Relaxed point defects in Li3Ga3SiTe4Se4 (P2)

Each is one defect in a periodic cell, named by the atoms that it adds and removes. Nearby atoms may have rearranged, and its site needn't be the most stable one. Unless it was free, the lattice is the bulk crystal's, which may come from another functional.

One interstitial Se atom (Ga12Li12Se17Si4Te16, charge -1, atomic moments summing to 0.6 μB), relaxed in r2SCAN+rVV10:
61
Lattice="0.0727 10.7185 6.2518 -0.0727 10.7185 -6.2518 -11.8939 0 6.2525" pbc="T T T"
Ga -3.591 11.349 -3.031
Se -4.593 9.583 -1.739
Te -1.637 12.362 -1.654
Te -1.515 6.731 -1.599
Se -4.479 14.799 -1.197
Li -2.971 8.471 -0.054
Li -0.046 10.722 -0.056
Ga -0.101 5.304 0.044
Li -6.074 10.748 -0.025
Si -2.998 13.601 0.05
Si -3.06 2.603 0.133
Li -9.099 8.355 0.056
Ga -6.003 16.141 0.112
Se -1.463 14.705 1.313
Se -0.81 19.679 1.301
Se -1.525 3.866 1.359
Se -7.497 14.682 1.388
Te -4.464 6.761 1.5
Te -10.279 6.446 1.635
Te -10.486 12.298 1.649
Te -4.513 12.328 1.594
Se -7.486 9.507 1.727
Se -1.452 9.536 1.721
Te -4.429 17.495 1.657
Te -5.029 2.334 1.99
Li -3.072 4.931 3.027
Ga -5.922 8.22 3.082
Ga -8.922 10.842 3.143
Ga -2.913 10.91 3.102
Li -8.995 15.798 3.113
Ga -5.984 18.971 3.113
Ga -11.707 8.009 3.164
Li -2.92 15.65 3.187
Li -8.784 4.772 3.299
Te -1.412 12.576 4.381
Te -1.435 6.659 4.549
Se -10.389 9.507 4.537
Se -4.447 9.567 4.454
Te -7.471 1.736 4.621
Te -7.467 17.504 4.639
Te -7.397 6.738 4.663
Te -7.379 12.299 4.654
Se -10.478 14.59 4.792
Se -10.44 3.943 4.989
Se -4.39 14.595 4.952
Si -8.951 13.557 6.138
Ga -5.874 16.077 6.124
Li -8.827 8.439 6.247
Li -2.872 8.392 6.208
Ga -11.866 16.055 6.188
Si -8.949 2.863 6.328
Li -5.552 10.947 6.443
Se -2.51 10.952 7.281
Se -7.561 14.845 7.406
Te -10.387 6.752 7.762
Te -10.401 12.369 7.818
Se -7.284 9.626 7.929
Ga -11.84 8.206 9.34
Ga -8.836 10.9 9.3
Se -10.302 9.549 10.675
Li -11.807 10.855 12.292

One interstitial Te atom (Ga12Li12Se16Si4Te17, charge -2), loosely relaxed in r2SCAN+rVV10:
61
Lattice="0.0727 10.7185 6.2518 -0.0727 10.7185 -6.2518 -11.8939 0 6.2525" pbc="T T T"
Ga -3.577 11.381 -3.058
Se -4.606 9.635 -1.716
Te -1.531 6.744 -1.587
Te -1.634 12.363 -1.615
Se -4.48 14.838 -1.127
Li -2.999 8.488 -0.065
Li -0.046 10.704 -0.055
Li -6.106 10.789 -0.028
Ga -0.136 5.331 0.07
Si -2.99 13.614 0.077
Li -9.297 8.336 0.166
Ga -6.028 16.149 0.175
Se -1.578 3.898 1.334
Se -1.438 14.745 1.291
Se -0.666 19.521 1.282
Se -7.537 14.681 1.438
Te -4.483 6.764 1.484
Te -4.516 12.327 1.601
Te -10.197 6.25 1.741
Se -7.524 9.488 1.698
Se -1.474 9.536 1.717
Te -10.553 12.265 1.679
Te -4.455 17.486 1.733
Te -5.07 2.405 2.142
Li -3.176 4.855 3.001
Ga -5.927 8.237 3.07
Ga -8.955 10.805 3.133
Ga -2.887 10.951 3.124
Li -8.985 15.889 3.13
Ga -5.993 19.023 3.149
Ga -11.641 7.885 3.167
Li -2.845 15.576 3.237
Li -8.616 4.531 3.354
Te -1.359 12.703 4.228
Te -1.402 6.615 4.501
Se -10.391 9.46 4.544
Se -4.445 9.558 4.453
Te -7.502 1.821 4.625
Te -7.384 12.247 4.62
Te -7.385 6.703 4.65
Se -10.461 14.604 4.745
Te -7.514 17.596 4.684
Se -4.456 14.616 4.898
Se -10.448 3.986 5.036
Si -8.944 13.544 6.076
Ga -5.899 16.109 6.086
Li -2.822 8.259 6.22
Li -8.789 8.439 6.231
Ga -11.81 16.076 6.183
Si -3.07 13.362 6.343
Si -9.009 2.856 6.385
Li -5.538 11.052 6.477
Te -2.381 10.945 7.106
Se -7.522 14.79 7.327
Te -10.388 6.788 7.746
Te -10.404 12.398 7.79
Se -7.265 9.667 7.919
Ga -11.847 8.229 9.325
Ga -8.827 10.944 9.277
Se -10.287 9.57 10.646
Li -11.78 10.901 12.199

One interstitial Te atom (Ga12Li12Se16Si4Te17, charge -1, atomic moments summing to 0.6 μB), loosely relaxed in r2SCAN+rVV10:
61
Lattice="0.0727 10.7185 6.2518 -0.0727 10.7185 -6.2518 -11.8939 0 6.2525" pbc="T T T"
Ga -3.652 11.296 -2.867
Te -1.506 6.785 -1.614
Se -4.706 9.565 -1.596
Te -1.68 12.399 -1.602
Se -4.5 14.821 -1.177
Li -0.062 10.745 -0.055
Si -3.027 2.663 0.036
Ga -0.095 5.361 0.043
Li -2.987 8.461 -0.023
Li -6.15 10.853 0.026
Li -9.134 8.357 0.07
Si -3.015 13.654 0.098
Ga -6.027 16.166 0.126
Se -0.66 19.531 1.176
Se -1.521 3.909 1.319
Se -1.462 14.763 1.332
Se -7.522 14.699 1.389
Te -4.468 6.743 1.52
Te -10.228 6.389 1.645
Te -4.515 12.367 1.64
Se -7.505 9.513 1.714
Se -1.461 9.544 1.716
Te -10.505 12.318 1.658
Te -4.458 17.506 1.695
Te -5.033 2.207 1.986
Li -3.108 4.858 3.008
Ga -5.93 8.23 3.067
Ga -8.923 10.862 3.129
Ga -2.899 10.925 3.115
Li -9.014 15.812 3.11
Ga -11.641 7.984 3.161
Li -2.911 15.687 3.204
Ga -6.019 18.974 3.154
Li -8.713 4.682 3.335
Te -1.339 12.594 4.313
Se -4.446 9.554 4.445
Te -1.394 6.602 4.476
Se -10.407 9.544 4.525
Te -7.479 1.818 4.58
Te -7.371 12.295 4.644
Te -7.409 6.753 4.655
Te -7.51 17.498 4.657
Se -10.466 14.575 4.794
Se -4.415 14.648 4.919
Se -10.462 3.979 4.985
Li -2.899 8.232 6.119
Si -8.928 13.558 6.141
Ga -5.885 16.097 6.127
Li -8.83 8.473 6.221
Ga -11.843 16.057 6.183
Si -8.978 2.886 6.322
Li -5.642 10.884 6.397
Te -2.405 10.748 7.376
Se -7.508 14.801 7.421
Te -10.357 6.792 7.741
Te -10.395 12.379 7.807
Se -7.298 9.613 7.936
Ga -11.827 8.224 9.316
Ga -8.824 10.925 9.289
Se -10.274 9.554 10.657
Li -11.716 10.9 12.229

One interstitial Li atom (Ga12Li13Se16Si4Te16, charge +1), relaxed in r2SCAN+rVV10:
61
Lattice="0.0727 10.7185 6.2518 -0.0727 10.7185 -6.2518 -11.8939 0 6.2525" pbc="T T T"
Se -1.549 9.591 -4.51
Ga -3.071 10.883 -3.155
Ga -0.043 8.264 -3.139
Li -0.052 13.834 -3.134
Se -4.554 9.576 -1.779
Te -1.531 6.822 -1.589
Te -1.563 12.233 -1.49
Se -4.489 14.696 -1.325
Si -3.003 2.885 0.01
Ga -5.995 5.406 -0.013
Li -8.985 8.502 -0.011
Li -3.003 8.504 -0.009
Li -5.993 10.769 -0.015
Si -3.02 13.623 0.042
Ga -0.047 16.167 0.029
Se -1.546 4.133 1.305
Se -7.501 14.694 1.304
Se -1.483 14.705 1.336
Te -10.43 12.234 1.466
Te -10.449 6.816 1.57
Te -4.478 6.817 1.552
Te -4.504 12.398 1.644
Te -4.473 17.477 1.58
Te -4.492 1.73 1.659
Se -7.43 9.576 1.757
Se -1.483 9.583 1.78
Li -8.949 5.072 3.107
Li -3.061 5.139 3.131
Ga -5.941 8.25 3.136
Ga 0.031 8.244 3.113
Ga -8.913 10.887 3.127
Li -2.947 15.79 3.136
Li -8.862 15.853 3.106
Ga -5.967 18.965 3.094
Ga -2.971 10.924 3.152
Se -10.434 9.594 4.485
Se -4.467 9.6 4.518
Te -7.402 1.69 4.582
Te -7.418 12.45 4.567
Te -1.428 12.42 4.64
Te -7.434 6.765 4.657
Te -1.471 6.789 4.658
Te -7.437 17.537 4.676
Se -10.428 3.988 4.895
Se -4.409 14.72 4.936
Se -10.367 14.848 4.925
Li 0.005 10.667 6.148
Si -8.894 2.901 6.188
Ga -11.864 5.45 6.201
Ga -5.921 5.387 6.245
Li -8.882 8.463 6.227
Li -5.92 10.829 6.241
Si -8.909 13.599 6.219
Li -2.954 8.452 6.257
Li -11.846 10.666 6.322
Se -7.43 14.717 7.544
Te -10.361 6.791 7.82
Te -10.408 12.411 7.841
Se -7.367 9.601 7.965
Ga -8.862 10.925 9.333
Se -10.351 9.581 10.701

One interstitial Ga atom (Ga13Li12Se16Si4Te16, charge +3), loosely relaxed in r2SCAN+rVV10:
61
Lattice="0.0727 10.7185 6.2518 -0.0727 10.7185 -6.2518 -11.8939 0 6.2525" pbc="T T T"
Se -1.434 9.554 -4.537
Ga -2.905 10.841 -3.139
Se -4.429 9.585 -1.759
Te -1.354 12.405 -1.758
Te -1.469 6.717 -1.644
Se -4.324 14.856 -1.496
Te -7.505 12.218 -1.444
Li -2.786 8.506 -0.098
Si -2.806 13.589 -0.137
Si -3.027 2.906 0.01
Ga -5.964 5.405 -0.014
Li -8.922 8.61 -0.016
Li -5.815 10.705 0.07
Se -1.415 14.746 1.219
Se -7.324 14.736 1.287
Se -1.546 4.045 1.449
Te -4.415 1.448 1.497
Te -10.382 6.853 1.473
Te -4.398 6.89 1.543
Te -4.393 12.54 1.509
Te -4.369 17.517 1.573
Se -1.407 9.694 1.706
Te -10.412 12.459 1.695
Se -7.371 9.643 1.777
Li -5.964 3.006 3.105
Li -9.079 5.12 3.116
Ga -2.865 5.404 3.075
Ga -11.855 8.226 3.105
Ga -2.879 11.054 3.076
Li -2.921 15.668 3.079
Li -8.757 15.805 3.149
Ga -5.868 18.975 3.131
Ga -5.911 8.362 3.179
Ga -8.897 10.933 3.173
Se -4.338 9.662 4.443
Se -10.377 9.554 4.498
Te -7.399 6.807 4.607
Te -1.357 6.845 4.641
Te -1.372 12.558 4.633
Te -7.321 12.386 4.666
Te -7.364 17.597 4.732
Se -10.262 14.686 4.891
Se -4.423 14.731 4.945
Se -10.38 3.991 5.006
Ga -5.889 5.545 6.239
Li -5.948 10.608 6.184
Li -11.774 10.835 6.22
Ga -11.737 16.055 6.203
Li -11.85 0.16 6.272
Si -8.855 2.927 6.327
Ga -11.822 5.49 6.277
Li -8.862 8.457 6.257
Li -2.915 8.54 6.259
Si -8.824 13.572 6.275
Se -7.411 14.839 7.615
Te -10.302 6.79 7.883
Te -10.33 12.457 7.93
Se -7.336 9.561 8.036
Ga -11.793 8.363 9.28
Ga -8.849 10.886 9.371
Se -10.384 9.629 10.75

One interstitial Ga atom (Ga13Li12Se16Si4Te16, charge +1), relaxed in r2SCAN+rVV10:
61
Lattice="0.0727 10.7185 6.2518 -0.0727 10.7185 -6.2518 -11.8939 0 6.2525" pbc="T T T"
Se -1.526 9.511 -4.563
Ga -3.057 10.831 -3.26
Ga -0.074 8.196 -3.122
Ga -0.097 14.431 -3.106
Se -4.54 9.563 -1.832
Te -1.602 6.736 -1.635
Te -1.544 12.266 -1.641
Se -4.541 14.644 -1.383
Ga -0.084 5.366 -0.057
Li -3.005 8.482 -0.069
Si -3.038 13.566 -0.054
Li -6.026 10.615 -0.011
Li -9.044 8.455 0.053
Ga -0.009 16.092 0.061
Se -1.813 4.055 1.131
Se -7.497 14.649 1.347
Se -1.512 14.615 1.281
Te -4.504 6.834 1.505
Te -4.506 12.292 1.533
Te -4.56 1.573 1.552
Te -10.449 6.731 1.641
Te -10.513 12.294 1.647
Te -4.505 17.438 1.558
Se -1.461 9.508 1.727
Se -7.529 9.577 1.81
Li -3.116 5.136 3.092
Ga -6.011 8.202 3.109
Ga -0.007 8.172 3.129
Ga -2.986 10.826 3.065
Li -3.004 15.692 3.076
Ga -5.979 18.902 3.117
Li -8.975 4.959 3.165
Li -8.857 15.794 3.152
Ga -9.002 10.844 3.251
Se -4.468 9.507 4.452
Se -10.514 9.512 4.565
Te -1.514 12.376 4.552
Te -7.474 1.576 4.704
Te -7.471 6.719 4.666
Te -1.479 6.701 4.689
Te -7.424 12.315 4.684
Te -7.481 17.528 4.718
Se -4.617 14.663 4.777
Se -10.474 3.9 4.961
Se -10.176 14.779 5.124
Si -3.14 13.514 6.069
Ga -5.946 5.327 6.231
Li -2.97 8.403 6.236
Li -5.968 10.59 6.246
Li -0.022 10.758 6.189
Ga -5.949 16.09 6.242
Si -8.943 2.85 6.29
Li -8.946 8.359 6.269
Li -11.87 10.753 6.32
Si -8.768 13.519 6.434
Se -7.28 14.667 7.714
Te -10.439 6.675 7.837
Se -7.452 9.496 8.031
Te -10.392 12.379 7.954
Ga -8.919 10.821 9.427
Se -10.439 9.509 10.775

One interstitial Ga atom (Ga13Li12Se16Si4Te16, charge +2, atomic moments summing to 0.6 μB), relaxed in r2SCAN+rVV10:
61
Lattice="0.0727 10.7185 6.2518 -0.0727 10.7185 -6.2518 -11.8939 0 6.2525" pbc="T T T"
Se -1.462 9.596 -4.53
Ga -2.92 10.908 -3.14
Se -4.424 9.632 -1.753
Te -1.445 12.508 -1.722
Te -1.445 6.769 -1.641
Te -7.478 12.215 -1.447
Se -4.478 14.866 -1.27
Si -2.921 2.904 -0.085
Li -2.842 8.486 -0.078
Ga -5.895 5.438 -0.04
Li -8.919 8.575 -0.007
Si -2.932 13.607 -0.039
Li -5.849 10.657 0.096
Ga -6.036 16.211 0.128
Se -1.351 3.98 1.226
Se -1.461 14.738 1.277
Se -7.435 14.709 1.406
Te -4.373 1.559 1.48
Te -10.41 6.856 1.496
Te -4.379 6.851 1.571
Te -10.425 12.393 1.643
Te -4.441 12.444 1.589
Te -4.402 17.553 1.599
Se -1.397 9.649 1.676
Se -7.382 9.582 1.81
Li -5.935 3.105 3.14
Ga -2.819 5.128 3.075
Li -8.964 5.201 3.098
Ga -11.864 8.28 3.102
Ga -2.882 10.96 3.071
Li -2.901 15.788 3.091
Ga -5.865 19.024 3.141
Ga -5.889 8.291 3.196
Ga -8.888 10.936 3.159
Li -8.866 15.858 3.172
Se -10.407 9.621 4.504
Se -4.341 9.618 4.474
Te -1.366 6.827 4.628
Te -1.336 12.448 4.558
Te -7.4 6.814 4.683
Te -7.335 12.418 4.651
Te -7.35 17.597 4.712
Se -10.274 3.978 4.886
Se -10.307 14.708 4.921
Se -4.367 14.741 4.898
Ga -11.75 5.442 6.146
Li -11.842 0.083 6.221
Li -5.905 10.688 6.181
Li -11.824 10.898 6.215
Ga -11.811 16.083 6.23
Si -8.858 2.91 6.315
Li -8.868 8.521 6.251
Li -2.889 8.497 6.254
Si -8.828 13.606 6.269
Se -7.382 14.864 7.576
Te -10.29 6.788 7.807
Te -10.319 12.47 7.922
Se -7.306 9.613 8.018
Ga -11.793 8.3 9.258
Ga -8.838 10.899 9.365
Se -10.351 9.582 10.709

One interstitial Si atom (Ga12Li12Se16Si5Te16, charge +4), loosely relaxed in r2SCAN+rVV10:
61
Lattice="0.0727 10.7185 6.2518 -0.0727 10.7185 -6.2518 -11.8939 0 6.2525" pbc="T T T"
Se -1.536 9.5 -4.532
Ga -2.953 10.707 -3.05
Se -4.511 9.446 -1.766
Te -1.482 12.405 -1.764
Te -1.524 6.701 -1.61
Si -3.009 13.442 -0.116
Si -2.964 2.978 -0.044
Ga -5.795 5.53 0.044
Li -8.966 8.428 0.042
Li -2.845 8.47 -0.025
Ga 0 16.084 -0.001
Li 0 21.433 0
Li -5.829 10.522 0.093
Se -1.651 14.698 1.171
Se -7.406 14.68 1.299
Se -1.485 3.94 1.351
Te -4.467 1.435 1.535
Te -4.462 17.422 1.497
Se -7.31 4.048 1.608
Te -10.458 6.752 1.568
Te -4.353 6.912 1.62
Te -10.414 12.359 1.581
Te -4.526 12.38 1.552
Se -1.392 9.618 1.747
Se -7.472 9.606 1.78
Li -2.843 5.171 3.045
Si -5.946 2.811 3.127
Ga -11.924 8.197 3.137
Ga 0.032 8.198 3.115
Ga -5.947 8.302 3.127
Ga -2.943 10.907 3.064
Li -8.9 15.696 3.137
Li -2.992 15.696 3.115
Ga -5.947 18.808 3.125
Li -9.049 5.171 3.207
Ga -8.948 10.906 3.189
Se -10.499 9.618 4.506
Se -4.42 9.606 4.471
Se -4.58 4.049 4.644
Te -7.537 6.909 4.634
Te -7.427 1.434 4.715
Te -1.435 6.752 4.684
Te -7.366 12.381 4.7
Te -1.476 12.361 4.671
Te -7.43 17.422 4.755
Se -10.406 3.941 4.902
Se -4.486 14.681 4.953
Se -10.243 14.697 5.079
Ga -6.096 5.529 6.208
Li -2.926 8.428 6.209
Li -6.063 10.522 6.157
Si -8.928 2.977 6.297
Ga -11.892 5.381 6.253
Li -9.046 8.469 6.275
Li -11.892 10.842 6.253
Si -8.885 13.443 6.367
Te -10.366 6.702 7.863
Se -7.382 9.446 8.017
Te -10.41 12.408 8.016
Ga -8.94 10.707 9.301
Se -10.356 9.501 10.785

One interstitial Si atom (Ga12Li12Se16Si5Te16, charge +3, atomic moments summing to 0.6 μB), loosely relaxed in r2SCAN+rVV10:
61
Lattice="0.0727 10.7185 6.2518 -0.0727 10.7185 -6.2518 -11.8939 0 6.2525" pbc="T T T"
Se -1.569 9.57 -4.474
Ga -0.057 8.212 -3.121
Ga -2.999 10.775 -2.976
Se -4.54 9.462 -1.709
Te -1.462 12.377 -1.665
Te -1.526 6.711 -1.594
Se -4.424 14.767 -1.357
Si -2.995 2.95 0.005
Ga 0.001 5.365 0
Ga -5.935 5.46 -0.007
Li -2.918 8.394 0.027
Li -8.958 8.463 -0.013
Li 0.001 10.721 -0.001
Si -2.927 13.483 0.022
Li -5.854 10.634 0.093
Se -7.402 14.656 1.293
Se -1.506 14.687 1.311
Se -1.485 3.943 1.363
Te -10.463 6.82 1.533
Te -10.393 12.32 1.528
Te -4.505 1.521 1.618
Te -4.429 6.755 1.618
Te -4.487 12.389 1.633
Te -4.42 17.442 1.577
Se -7.434 9.547 1.752
Se -1.443 9.566 1.774
Si -5.946 3.118 3.126
Li -9.084 5.16 3.127
Li -2.808 5.16 3.125
Ga -5.946 8.226 3.126
Ga -8.926 10.864 3.129
Ga -2.966 10.864 3.123
Li -8.92 15.685 3.1
Ga -5.946 18.851 3.126
Li -2.972 15.686 3.152
Se -4.457 9.547 4.499
Se -10.448 9.566 4.478
Te -7.388 1.52 4.634
Te -7.463 6.755 4.634
Te -7.404 12.389 4.619
Te -1.428 6.819 4.719
Te -1.497 12.321 4.725
Te -7.472 17.442 4.675
Se -10.408 3.943 4.889
Se -10.386 14.687 4.94
Se -4.489 14.657 4.959
Si -8.897 2.951 6.247
Li -8.974 8.393 6.225
Li -6.038 10.634 6.158
Si -8.965 13.483 6.23
Ga -5.957 5.46 6.258
Li -2.934 8.462 6.265
Ga -11.893 16.098 6.253
Li -11.893 21.396 6.252
Se -7.468 14.766 7.609
Te -10.366 6.71 7.846
Te -10.431 12.378 7.917
Se -7.353 9.462 7.961
Ga -8.894 10.776 9.228
Ga -11.835 8.212 9.373
Se -10.323 9.57 10.726

Se in place of one Li atom (Ga12Li11Se17Si4Te16, charge +1), loosely relaxed in r2SCAN+rVV10:
60
Lattice="0.0727 10.7185 6.2518 -0.0727 10.7185 -6.2518 -11.8939 0 6.2525" pbc="T T T"
Se -1.725 9.442 -4.3
Ga -3.102 10.95 -2.988
Se -4.579 9.569 -1.679
Te -1.467 6.741 -1.567
Te -1.508 12.423 -1.583
Se -4.508 14.705 -1.296
Ga -5.954 5.351 0.005
Li -2.999 8.388 -0.026
Li -8.939 8.488 0.032
Si -3.014 13.616 0.034
Si -2.969 2.858 0.057
Li -6.007 10.736 0.051
Se -1.407 3.876 1.329
Se -7.44 14.722 1.363
Se -1.531 14.717 1.39
Te -4.464 17.608 1.496
Te -4.484 1.626 1.609
Te -4.419 6.706 1.588
Te -10.439 6.802 1.561
Te -4.523 12.403 1.641
Se -1.462 9.527 1.704
Te -10.389 12.394 1.689
Se -7.41 9.545 1.783
Ga -0.045 8.072 3.032
Ga -3.044 10.794 3.014
Li -2.968 4.892 3.091
Li -8.942 5.064 3.126
Ga -5.936 8.164 3.116
Li -3.004 15.933 3.078
Ga -5.948 18.952 3.143
Ga -11.848 8.241 3.192
Ga -8.852 10.941 3.15
Li -8.94 15.721 3.153
Se -4.431 9.514 4.479
Se -10.399 9.629 4.516
Te -1.441 12.346 4.488
Te -1.458 6.612 4.628
Te -7.383 1.664 4.678
Te -7.45 6.766 4.677
Te -7.337 12.358 4.717
Te -7.41 17.461 4.679
Se -10.366 3.912 4.926
Se -4.315 14.678 4.913
Se -10.388 14.661 4.959
Se -0.432 10.325 5.822
Li -2.761 8.476 6.103
Ga -11.846 5.313 6.229
Li -8.914 8.458 6.245
Si -8.871 2.871 6.32
Ga -5.923 5.406 6.271
Li -5.907 10.636 6.281
Li -11.874 10.765 6.257
Si -8.861 13.593 6.276
Ga -11.877 16.055 6.288
Se -7.372 14.7 7.607
Te -10.334 6.707 7.801
Te -10.397 12.428 7.89
Se -7.427 9.551 8.059
Ga -8.826 11.015 9.363
Se -10.396 9.491 10.628

Se in place of one Li atom (Ga12Li11Se17Si4Te16, charge +3), relaxed in r2SCAN+rVV10:
60
Lattice="0.0727 10.7185 6.2518 -0.0727 10.7185 -6.2518 -11.8939 0 6.2525" pbc="T T T"
Se -1.679 9.539 -4.333
Ga -3.146 10.995 -2.944
Se -4.583 9.552 -1.687
Te -1.561 6.747 -1.575
Te -1.497 12.405 -1.559
Se -4.49 14.625 -1.221
Li -8.899 8.41 -0.052
Ga -0.014 5.38 -0.003
Li -3.038 8.396 0.012
Li -0.008 10.733 -0.003
Ga -0.014 16.114 -0.003
Se -0.018 21.373 0.012
Li -5.945 10.848 0.088
Si -2.938 13.609 0.105
Si -2.979 2.887 0.165
Se -7.593 14.606 1.29
Se -1.401 3.931 1.404
Se -1.442 14.733 1.406
Te -10.415 6.79 1.525
Te -4.427 6.655 1.589
Te -10.481 12.287 1.587
Te -4.51 17.446 1.591
Te -4.526 1.663 1.666
Se -7.392 9.47 1.71
Se -1.456 9.513 1.733
Te -4.399 12.452 1.815
Li -8.965 4.934 3.032
Ga -5.962 8.07 3.112
Ga -0.013 8.135 3.093
Ga -8.883 10.65 3.138
Ga -3.034 10.651 3.099
Li -8.931 15.785 3.125
Li -2.987 15.793 3.111
Ga -5.958 18.958 3.112
Li -2.951 4.968 3.211
Ga -11.885 8.127 3.158
Te -7.517 12.458 4.412
Se -10.449 9.51 4.518
Se -4.531 9.468 4.52
Te -7.392 1.666 4.569
Te -7.487 6.646 4.634
Te -7.4 17.441 4.633
Te -1.495 6.808 4.726
Te -1.436 12.276 4.67
Se -10.521 3.927 4.846
Se -10.475 14.738 4.84
Se -4.317 14.601 4.944
Si -8.935 2.887 6.078
Li -5.97 10.853 6.139
Si -8.971 13.612 6.131
Li -8.865 8.381 6.228
Ga -5.883 16.052 6.219
Ga -5.956 5.335 6.259
Li -3.016 8.433 6.294
Se -7.415 14.623 7.455
Te -10.356 6.743 7.817
Te -10.412 12.411 7.799
Se -7.328 9.559 7.919
Ga -8.774 10.987 9.187
Se -10.224 9.537 10.581

Se in place of one Li atom (Ga12Li11Se17Si4Te16, charge -1), relaxed in r2SCAN+rVV10:
60
Lattice="0.0727 10.7185 6.2518 -0.0727 10.7185 -6.2518 -11.8939 0 6.2525" pbc="T T T"
Se -1.671 9.569 -4.626
Ga -0.136 8.266 -3.27
Ga -3.016 10.889 -3.099
Se -4.474 9.535 -1.71
Te -1.473 6.786 -1.574
Te -1.473 12.244 -1.484
Te -1.562 17.453 -1.497
Se -4.429 14.656 -1.342
Si -3.004 2.843 0.041
Ga -5.976 5.356 0.048
Li -8.962 8.43 -0.046
Li -2.952 8.418 0.033
Li -11.95 10.778 0.033
Li -5.922 10.766 -0.006
Si -2.984 13.552 0.031
Ga -0.008 16.055 0.035
Se -7.4 14.688 1.217
Se -1.479 3.931 1.337
Se -1.47 14.642 1.366
Te -10.369 12.492 1.533
Te -4.445 6.74 1.619
Te -10.451 6.789 1.559
Te -4.5 1.643 1.664
Se -7.373 9.524 1.692
Te -4.476 12.376 1.681
Te -4.419 17.417 1.651
Se -1.485 9.501 1.848
Ga -8.791 10.987 2.952
Li -2.906 5.024 3.131
Li -8.831 5.252 3.186
Ga -5.937 8.194 3.172
Ga 0.019 8.18 3.224
Ga -2.952 10.871 3.181
Li -8.744 15.56 3.188
Li -2.898 15.738 3.19
Ga -5.907 18.947 3.156
Se -10.727 10.019 4.052
Se -4.492 9.599 4.533
Te -7.378 1.602 4.576
Te -7.398 12.39 4.661
Te -1.434 12.383 4.661
Te -7.392 17.44 4.691
Se -10.36 4.058 4.836
Te -7.411 6.923 4.837
Se -10.402 14.687 4.936
Se -4.406 14.688 4.967
Si -8.844 2.931 6.118
Se -10.297 8.52 6.055
Ga -5.828 5.41 6.188
Li -3.049 8.395 6.246
Ga -11.86 5.365 6.268
Li -6.013 10.663 6.337
Si -8.93 13.576 6.283
Li -11.767 10.501 6.45
Se -7.433 14.701 7.608
Te -10.385 12.366 7.914
Te -10.384 6.598 8.041
Se -7.407 9.371 8.023
Ga -8.82 10.808 9.32
Se -10.366 9.574 10.765

Se in place of one Li atom (Ga12Li11Se17Si4Te16, charge -3), loosely relaxed in r2SCAN+rVV10:
60
Lattice="0.0727 10.7185 6.2518 -0.0727 10.7185 -6.2518 -11.8939 0 6.2525" pbc="T T T"
Se -1.614 9.505 -4.619
Ga -0.102 8.158 -3.303
Ga -3.03 10.838 -3.143
Te -1.433 6.531 -1.702
Te -1.485 12.403 -1.714
Se -4.09 9.419 -1.487
Se -4.615 14.674 -1.47
Si -3.048 13.6 -0.181
Li -8.943 8.487 -0.089
Li -5.912 10.612 -0.114
Li -0.091 0.122 0.014
Si -3.067 2.76 0.027
Ga -5.958 16.116 0.012
Li -2.649 8.165 0.086
Se -1.583 14.769 1.091
Se -1.557 3.877 1.324
Se -7.4 14.687 1.383
Te -4.454 12.368 1.505
Te -4.451 6.709 1.577
Te -10.409 12.382 1.633
Te -4.27 17.278 1.624
Se -7.434 9.546 1.737
Se -1.398 9.622 1.689
Ga -2.954 10.86 3.041
Li -2.942 5.011 3.112
Li -8.972 5.115 3.124
Ga -5.916 8.218 3.107
Ga -9 10.806 3.15
Li -8.862 15.946 3.052
Li -2.876 15.436 3.169
Ga -5.499 18.865 3.303
Se -10.6 9.467 4.332
Se -4.5 9.65 4.433
Te -1.452 6.796 4.545
Te -1.48 12.443 4.527
Te -7.513 1.509 4.612
Te -7.268 17.514 4.677
Te -7.428 6.954 4.829
Se -10.288 14.749 4.794
Te -7.532 12.139 4.869
Se -4.481 14.591 4.919
Se -10.304 4.001 5.013
Ga -11.87 16.095 6.057
Li -3.048 8.417 6.182
Li -7.38 9.531 6.246
Si -8.814 2.856 6.284
Si -8.991 13.632 6.336
Ga -5.905 16.007 6.264
Ga -11.888 5.27 6.359
Li -11.622 10.938 6.415
Se -9.562 9.869 7.291
Se -7.384 14.691 7.621
Te -10.366 6.786 7.723
Te -4.48 12.003 7.664
Te -10.382 17.456 7.685
Te -10.613 13.09 8.151
Se -6.568 9.839 8.541
Ga -11.772 8.289 9.303
Ga -9.201 11.014 9.269
Se -10.481 9.618 10.862

Se in place of one Li atom (Ga12Li11Se17Si4Te16, charge +2, atomic moments summing to 0.6 μB), relaxed in r2SCAN+rVV10:
60
Lattice="0.0727 10.7185 6.2518 -0.0727 10.7185 -6.2518 -11.8939 0 6.2525" pbc="T T T"
Se -0.4 10.918 -5.814
Se -1.72 9.394 -4.291
Ga -3.161 10.959 -2.969
Se -4.6 9.544 -1.689
Te -1.538 6.721 -1.576
Te -1.503 12.389 -1.6
Se -4.488 14.645 -1.28
Li -9.002 8.465 -0.073
Li -3.017 8.407 -0.003
Li -0.02 10.733 0.003
Ga 0.001 16.08 -0.006
Si -3.006 2.897 0.062
Li -5.99 10.807 0.06
Si -2.969 13.593 0.054
Se -7.541 14.625 1.287
Se -1.459 3.937 1.358
Se -1.456 14.687 1.368
Te -10.387 6.738 1.533
Te -4.504 1.624 1.602
Te -4.441 6.69 1.563
Te -4.484 17.451 1.582
Se -7.441 9.481 1.705
Se -1.452 9.498 1.723
Te -4.44 12.412 1.727
Te -10.426 12.468 1.758
Li -8.938 4.92 3.067
Ga -5.966 8.11 3.09
Ga -8.875 10.739 3.137
Ga -2.995 10.719 3.075
Li -8.922 15.792 3.111
Li -2.966 15.779 3.09
Ga -5.968 18.938 3.107
Li -2.95 4.996 3.163
Ga -11.809 8.071 3.197
Se -10.434 9.538 4.514
Se -4.501 9.489 4.474
Te -7.429 12.415 4.498
Te -7.424 1.621 4.577
Te -7.465 6.669 4.632
Te -1.445 12.323 4.63
Te -7.437 17.471 4.649
Te -1.44 6.756 4.671
Se -10.483 3.914 4.866
Se -10.416 14.716 4.872
Se -4.374 14.654 4.9
Si -8.919 2.859 6.125
Ga -5.932 5.341 6.247
Li -8.858 8.391 6.226
Li -2.999 8.369 6.189
Li -5.93 10.775 6.152
Si -8.918 13.585 6.172
Ga -5.902 16.077 6.21
Ga -11.893 5.347 6.257
Se -7.387 14.64 7.491
Te -10.354 6.736 7.792
Te -10.384 12.376 7.805
Se -7.305 9.553 7.912
Ga -8.825 10.873 9.232
Ga -11.832 8.181 9.357
Se -10.291 9.564 10.614
